Relaxed surfaces of NaHf2Cu3O6 (C2/m)

Miller indices refer to the conventional cell with roughly a = 5.7 Å, b = 9.8 Å, c = 6.1 Å, beta = 108.1°. A slab's termination, or an adsorbate's site, needn't be the most stable one. Unless it was free, the lattice is the bulk crystal's, which may come from another functional.

A (100) slab (12 Cu, 8 Hf, 4 Na and 24 O atoms), relaxed in r2SCAN:
48
Lattice="6.0891 0 0 0 9.8725 0 0 0 24.4409" pbc="T T F"
O 1.402 1.96 7.507
O 1.402 7.912 7.507
Na 0.309 0 7.923
O 5.163 4.936 7.923
Cu 3.365 4.936 8.15
Cu 3.07 2.001 8.216
Cu 3.07 7.872 8.216
O 1.569 4.936 8.316
Hf 0.326 3.304 8.368
Hf 0.326 6.569 8.368
O 4.814 1.972 8.781
O 4.814 7.901 8.781
O 0.425 3.127 10.363
O 0.425 6.746 10.363
O 0.244 0 10.486
Hf 5.061 1.638 10.808
Hf 5.061 8.235 10.808
Cu 2.028 0 10.885
Na 5.132 4.936 10.929
Cu 2.123 3.111 11.035
Cu 2.123 6.761 11.035
O 3.834 0 11.185
O 3.846 3.131 11.603
O 3.846 6.741 11.603
O 5.649 1.805 12.837
O 5.649 8.068 12.837
O 5.661 4.936 13.256
Cu 1.283 1.825 13.406
Cu 1.283 8.048 13.406
Na 4.363 0 13.512
Hf 4.435 3.299 13.633
Cu 1.378 4.936 13.556
Hf 4.435 6.574 13.633
O 3.162 4.936 13.955
O 2.981 1.81 14.078
O 2.981 8.063 14.078
O 4.682 2.964 15.66
O 4.682 6.908 15.66
O 1.837 0 16.124
Hf 3.08 1.633 16.073
Hf 3.08 8.24 16.073
Cu 0.337 2.935 16.224
Cu 0.337 6.937 16.224
Cu 0.041 0 16.291
O 4.332 0 16.518
Na 3.098 4.936 16.518
O 2.004 2.976 16.934
O 2.004 6.897 16.934

A (110) slab (18 Cu, 12 Hf, 6 Na and 36 O atoms), relaxed in r2SCAN:
72
Lattice="7.658 0 0 0.6031 8.9477 0 0 0 29.2145" pbc="T T F"
Na 0.996 0.411 7.55
O 3.126 7.414 7.776
O 7.257 2.201 7.944
Cu 4.651 8.123 8.489
Cu 0.823 3.375 8.588
O 2.193 4.519 8.993
O 6.224 8.923 9.034
Hf 5.814 2.045 9.243
Hf 2.199 6.571 9.255
O 5.226 3.981 9.624
Cu 6.593 5.145 9.843
O 1.608 8.542 9.782
O 7.882 6.417 9.998
Cu 2.41 0.733 10.062
O 3.784 1.925 10.084
Hf 3.384 3.864 10.563
Hf 7.41 8.312 10.624
O 6.703 1.49 10.909
O 3.211 6.001 10.862
Cu 0.464 2.532 11.391
Cu 4.546 7.056 11.452
O 1.828 3.588 11.941
O 5.903 8.088 12.026
Na 1.261 5.854 12.236
Na 4.793 1.408 12.27
O 4.322 3.709 12.474
O 0.763 8.158 12.506
Cu 1.55 0.259 13.082
Cu 5.684 4.753 13.084
O 2.921 1.297 13.713
O 7.057 5.788 13.69
Hf 2.764 3.403 13.812
Hf 6.886 7.889 13.865
O 2.357 5.381 14.299
O 5.876 0.913 14.357
Cu 7.233 2.102 14.607
Cu 3.705 6.576 14.607
O 0.932 3.292 14.858
O 5.053 7.772 14.916
Hf 0.524 5.263 15.35
Hf 4.043 0.802 15.403
O 3.886 2.907 15.502
O 8.011 7.364 15.525
Cu 5.257 3.946 16.132
Cu 1.726 8.399 16.131
O 2.486 0.496 16.74
O 6.647 4.994 16.709
Na 2.014 2.796 16.945
Na 6.149 7.298 16.979
O 1.507 5.065 17.189
O 4.979 0.616 17.273
Cu 6.343 1.673 17.824
Cu 2.865 6.096 17.763
O 7.763 2.714 18.306
O 4.199 7.151 18.352
Hf 7.659 4.84 18.59
Hf 3.423 0.34 18.652
O 3.023 2.28 19.131
Cu 4.398 3.472 19.152
O 7.186 6.735 19.216
O 5.803 4.611 19.433
Cu 0.817 8.007 19.371
O 1.581 0.224 19.591
Hf 0.993 2.16 19.972
Hf 5.211 6.582 19.96
O 1.187 4.229 20.181
O 5.218 8.634 20.221
Cu 5.985 0.83 20.627
Cu 2.76 5.029 20.726
O 7.208 2.003 21.271
O 4.284 5.738 21.439
Na 5.812 3.794 21.665

A (13-1) slab (12 Cu, 8 Hf, 4 Na and 24 O atoms), relaxed in r2SCAN with the first 24 atoms held:
48
Lattice="6.9039 0 0 2.2376 8.6844 0 0 0 24.4795" pbc="T T F"
O 5.031 2.506 10.208
O 3.279 5.746 10.208
O 8.824 8.519 10.532
Cu 3.452 1.757 10.722
Hf 6.904 1.872 10.888
Cu 1.897 4.765 10.886
Na 5.348 4.765 10.886
Hf 3.793 7.658 10.883
Cu 7.245 7.773 11.05
O 1.873 1.011 11.24
O 7.418 3.785 11.564
O 5.666 7.025 11.564
O 6.39 1.827 12.916
O 3.476 7.271 12.915
O 5.031 4.6 13.239
Cu 1.897 6.523 13.43
Na 1.555 0.846 13.594
Cu 5.007 0.846 13.594
Hf 6.904 3.739 13.591
Hf 5.348 6.638 13.596
Cu 3.452 3.854 13.757
O 7.221 5.777 13.948
O 1.873 3.106 14.272
O 5.862 8.55 14.271
O 2.082 6.323 7.399
O 4.786 1.073 7.465
Cu 7.347 5.577 7.731
O 5.654 4.873 7.951
Na 8.907 8.543 7.967
O 3.403 3.727 8.097
Cu 3.471 0.074 8.237
Hf 5.204 2.787 8.235
Hf 3.71 5.749 8.238
Cu 1.818 3.001 8.524
O 7.134 2.21 8.832
O 4.361 7.658 8.855
O 6.674 3.402 15.648
O 4.781 6.638 15.624
Cu 5.086 2.611 15.956
Hf 1.7 2.825 16.245
Cu 3.433 5.538 16.242
Hf 5.432 8.547 16.242
O 3.501 1.884 16.382
O 1.25 0.739 16.529
Na 7.138 5.753 16.512
Cu 6.461 0.035 16.749
O 2.118 4.539 17.014
O 7.06 7.973 17.08
